Relaxed structures: Al0.5Ga0.5As/Al0.9375Ga0.0625As0.9375P0.0625 on Al0.5Ga0.5As(001)

Each layer is strained to the substrate's lattice, and an alloy is one quasirandom cell.

Bulk Al0.9375Ga0.0625As0.9375P0.0625, strained in its (001) plane (Al0.9375Ga0.0625As0.9375P0.0625), relaxed in r2SCAN+rVV10:
{"group": "Pm", "cell": {"a": 8.002, "b": 8.002, "c": 11.292, "beta": 90.0}, "sites": [["Al", "1a", 0.5003, 0, 0.0625], ["Al", "1a", 0.5008, 0, 0.5632], ["Al", "1a", 0.9992, 0, 0.5635], ["Al", "1a", 0.9997, 0, 0.0625], ["Al", "1b", 0.5053, 0.5, 0.0593], ["Al", "1b", 0.9947, 0.5, 0.0593], ["Al", "1b", 0, 0.5, 0.563], ["Al", "2c", 0.2499, 0.2506, 0.8125], ["Al", "2c", 0.2502, 0.2507, 0.3116], ["Al", "2c", 0.7498, 0.2499, 0.3124], ["Al", "2c", 0.7501, 0.2555, 0.8157], ["As", "1a", 0.25, 0, 0.4375], ["As", "1a", 0.2501, 0, 0.9374], ["As", "1a", 0.7499, 0, 0.9371], ["As", "1a", 0.7501, 0, 0.4375], ["As", "1b", 0.2496, 0.5, 0.4373], ["As", "1b", 0.25, 0.5, 0.9378], ["As", "1b", 0.7504, 0.5, 0.4374], ["As", "2c", 0.5008, 0.2511, 0.1864], ["As", "2c", 0.5011, 0.2505, 0.6887], ["As", "2c", 0.9989, 0.2508, 0.6887], ["As", "2c", 0.9992, 0.2512, 0.1865], ["Ga", "1b", 0.5, 0.5, 0.5626], ["P", "1b", 0.75, 0.5, 0.9376]]}

A superlattice of the two layers (35 Al, 47 As, 13 Ga and 1 P atoms), relaxed in r2SCAN:
96
Lattice="8.0016 0 0 0 8.0016 0 0 0 33.9121" pbc="T T T"
Al 0.001 0.003 0.702
Ga 4.002 0 0.709
Ga 0 3.998 0.701
Ga 4.001 4.002 0.708
As 1.998 0.002 2.121
As 6.005 0.005 2.12
As 1.999 3.998 2.122
As 6.002 3.996 2.121
Al 2.001 2 3.534
Al 6 2 3.54
Al 2 6.001 3.528
Ga 6 6 3.529
As 0.001 2 4.949
As 4 1.998 4.949
As 0.002 6.002 4.947
As 3.999 6.004 4.945
Al 0 4.003 6.357
Ga 4.003 4.004 6.362
Al 0 8 6.363
Al 4.002 8 6.366
As 2 0.001 7.775
As 6.002 0 7.774
As 1.999 3.999 7.774
As 6.004 4 7.773
Al 2.001 2.001 9.19
Ga 5.999 2.002 9.192
Ga 2.001 5.999 9.188
Ga 6 5.999 9.189
As 0.001 1.999 10.602
As 3.999 2.001 10.603
As 0 6.003 10.603
As 4.001 6.001 10.603
Al 8.001 0 12.017
Ga 4.002 4.002 12.016
Ga 8 4.002 12.014
Ga 4.003 8 12.017
As 1.998 0.001 13.432
As 6.003 0.002 13.433
As 2 4 13.434
As 6.001 3.997 13.434
Al 2.002 1.999 14.846
Al 2 6.002 14.842
Ga 6.001 6 14.844
Al 5.998 1.999 14.853
As 0 2 16.261
As 3.999 2.002 16.266
As 0.003 6.001 16.264
As 3.997 6 16.265
Al 4.002 0 17.68
Al 8 0.001 17.679
Al 4.002 4.002 17.681
Al 8 3.999 17.678
As 2 0.001 19.096
As 6.002 0.002 19.097
As 1.998 4 19.095
As 6.003 3.999 19.096
Al 1.996 2.002 20.515
Al 6.006 2.002 20.516
Al 1.998 6 20.509
Al 6.003 6 20.509
As 0 2 21.943
As 4.001 1.997 21.921
As 0 6.002 21.925
As 4.001 6.005 21.918
Al 0 4.011 23.35
Ga 4.001 4.002 23.335
Al 4.001 8.001 23.34
Al 0 7.992 23.353
As 2.006 4.011 24.762
As 5.996 4.011 24.762
As 2.008 7.992 24.761
As 5.993 7.992 24.76
Al 2.006 2 26.156
Al 5.996 2 26.156
Al 2.046 6.002 26.193
Al 5.956 6.002 26.193
As 0 2.002 27.565
As 4.001 2 27.571
As 0 6 27.562
P 4.001 6.002 27.567
Al 4.001 4.045 28.939
Al 4.001 7.958 28.941
Al 0 4.004 28.977
Al 0 7.999 28.975
As 2.011 4.009 30.373
As 5.99 4.009 30.372
As 2.01 7.994 30.374
As 5.992 7.994 30.374
Al 2.01 2.002 31.781
Al 5.992 2.002 31.78
Al 2 6 31.796
Al 6.002 6 31.796
As 4.002 2.001 33.203
As 8.001 1.998 33.186
As 0 6.004 33.205
As 4.001 6.002 33.204
